Relaxed structures from a DFT study of Ga on Zn's site next to N on O's site in InGaZnO4 (P2/m); Ga and Zn ordered in rows, on the O site with 2 Ga and 2 Zn at a mean 2.03 Å

They can include metastable forms, forms that only their symmetry keeps from distorting, and reference structures, such as a clean host or a free molecule. Many lattices were held, and may come from another functional. Learned potentials proposed many of the starting structures, and made any amorphous part.

A supercell with the defect (25 Ga, 24 In, 1 N, 95 O and 23 Zn atoms, charge +1, net moment 1 μB), relaxed in HSE06:
168
Lattice="-6.6269 -7.6318 8.5523 -6.6422 7.5823 -8.6074 -3.3892 -9.5682 -8.6349" pbc="T T T"
O -9.97 -1.949 -15.014
Ga -8.362 -2.917 -14.652
O -13.333 -5.788 -12.832
O -6.724 -5.761 -12.805
O -8.384 -2.908 -12.76
O -10.008 -0.096 -12.758
O -10.003 -5.763 -12.691
O -8.313 2.796 -12.668
O -11.632 -2.907 -12.634
In -11.678 -4.845 -11.67
In -8.365 -4.833 -11.653
In -10.011 -1.973 -11.575
In -6.686 -1.953 -11.637
In -8.332 0.895 -11.639
O -11.705 -6.765 -10.699
O -6.717 -3.879 -10.666
O -8.365 -6.738 -10.563
O -8.353 -1.017 -10.638
O -10.013 -3.893 -10.534
Ga -13.358 -9.604 -8.664
Zn -11.676 -6.74 -8.714
Zn -5.054 -6.721 -8.695
Zn -6.687 -3.87 -8.676
Ga -6.735 -9.564 -8.64
Ga -8.382 -6.732 -8.619
Ga -10.023 -3.887 -8.588
Zn -8.333 -1.011 -8.647
Ga -5.029 -1.005 -8.588
Ga -6.673 1.84 -8.591
Ga -8.309 4.682 -8.615
O -13.395 -7.731 -8.442
O -6.771 -7.696 -8.415
O -8.407 -4.857 -8.41
O -10.06 -2.001 -8.419
O -6.709 3.718 -8.386
O -9.976 -7.657 -8.315
O -11.629 -4.809 -8.308
O -4.977 -4.797 -8.296
O -6.624 -1.935 -8.289
O -8.278 0.933 -8.283
O -13.423 -9.646 -6.523
O -6.703 -9.62 -6.47
O -15.068 -6.802 -6.522
O -8.39 -6.756 -6.452
O -10.042 -3.898 -6.461
O -11.685 -1.037 -6.458
O -9.953 -9.555 -6.365
O -11.615 -6.707 -6.356
O -4.941 -6.699 -6.37
O -3.404 -3.878 -6.436
O -5.052 -1.013 -6.434
O -6.697 1.849 -6.424
O -8.341 4.744 -6.441
O -13.259 -3.846 -6.35
O -6.608 -3.83 -6.339
O -8.259 -0.967 -6.339
O -9.907 1.899 -6.322
O -4.93 4.805 -6.343
Ga -8.334 -10.52 -6.169
Ga -9.995 -7.672 -6.16
Ga -11.645 -4.822 -6.159
Zn -11.68 -10.536 -6.104
Zn -13.334 -7.697 -6.101
Zn -6.683 -7.671 -6.068
Zn -8.33 -4.816 -6.065
Ga -4.998 -4.803 -6.137
Zn -9.977 -1.959 -6.064
Ga -6.646 -1.944 -6.134
Zn -3.348 -1.937 -6.057
Ga -8.295 0.92 -6.134
Zn -5.037 -10.517 -5.958
Ga -3.364 -7.656 -6.043
Zn -4.991 0.924 -6.045
Zn -6.643 3.784 -6.042
O -8.339 -10.517 -4.225
O -10.001 -7.675 -4.218
O -11.646 -4.821 -4.217
O -5.011 -4.819 -4.196
O -13.286 -1.95 -4.211
O -6.658 -1.949 -4.192
O -8.307 0.91 -4.192
O -9.996 -13.367 -4.119
O -11.658 -10.516 -4.118
O -13.306 -7.681 -4.115
O -6.647 -7.653 -4.082
O -8.302 -4.795 -4.081
O -9.946 -1.945 -4.082
O -3.327 -1.927 -4.069
O -11.619 0.905 -4.073
O -4.963 0.937 -4.057
In -11.674 -12.437 -3.125
In -8.35 -12.424 -3.112
In -10.002 -9.577 -3.109
In -6.691 -9.56 -3.062
In -11.649 -6.727 -3.108
In -8.333 -6.712 -3.091
In -13.293 -3.876 -3.114
In -9.976 -3.862 -3.083
In -6.661 -3.849 -3.072
In -3.348 -3.843 -3.074
In -11.613 -1.011 -3.092
In -8.303 -0.995 -3.076
In -4.995 -0.985 -3.068
In -1.683 -0.972 -3.096
In -9.955 1.866 -3.094
In -6.64 1.873 -3.067
In -3.325 1.893 -3.062
In -5.024 -6.699 -3.042
O -11.699 -14.362 -2.129
O -6.716 -11.485 -2.083
O -8.365 -8.625 -2.088
O -10.007 -5.777 -2.092
O -3.371 -5.751 -2.058
O -11.657 -2.92 -2.093
O -5.013 -2.903 -2.066
O -6.663 -0.046 -2.066
O -8.349 -14.334 -1.999
O -10.004 -11.48 -1.991
O -11.648 -8.626 -1.981
O -13.294 -5.777 -1.983
O -8.311 -2.895 -1.954
O -1.674 -2.868 -1.95
O -9.958 -0.036 -1.966
O -5.031 -8.596 -1.925
O -6.671 -5.749 -1.949
O -3.313 -0.02 -1.948
Ga -8.357 -14.348 -0.06
Zn -6.69 -11.47 -0.098
Zn -8.335 -8.61 -0.104
Zn -9.978 -5.758 -0.109
Zn -3.344 -5.737 -0.07
Zn -11.633 -2.914 -0.108
Zn -4.982 -2.876 -0.08
Zn -6.644 -0.024 -0.081
Ga -10.013 -11.492 -0.048
Ga -5.031 -8.605 0.02
Ga -6.673 -5.748 -0.005
Ga -8.32 -2.898 -0.014
O -9.952 -15.35 0.142
N -1.636 -0.945 0.122
O -8.407 -12.477 0.162
O -10.045 -9.612 0.167
O -11.69 -6.755 0.169
O -5.062 -6.72 0.201
O -6.706 -3.864 0.193
O -8.372 -1.012 0.19
O -11.636 -0.917 0.174
O -6.633 -9.534 0.303
O -8.273 -6.674 0.297
O -9.927 -3.815 0.289
O -3.269 -3.798 0.321
O -4.928 -0.931 0.315
O -8.344 -2.903 2.141
O -6.691 -5.757 2.151
O -8.257 -8.566 2.262
O -9.901 -5.707 2.255
O -4.909 -2.831 2.263
Ga -6.648 -9.543 2.443
Ga -8.289 -6.683 2.439
Ga -9.941 -3.824 2.44
Zn -8.331 -12.432 2.505
Zn -4.986 -6.677 2.54
Zn -6.632 -3.818 2.528
Ga -3.296 -3.797 2.465
O -8.282 -6.693 4.395
In -6.633 -5.711 5.508
O -6.661 -7.648 6.569
Ga -6.603 -7.617 8.479
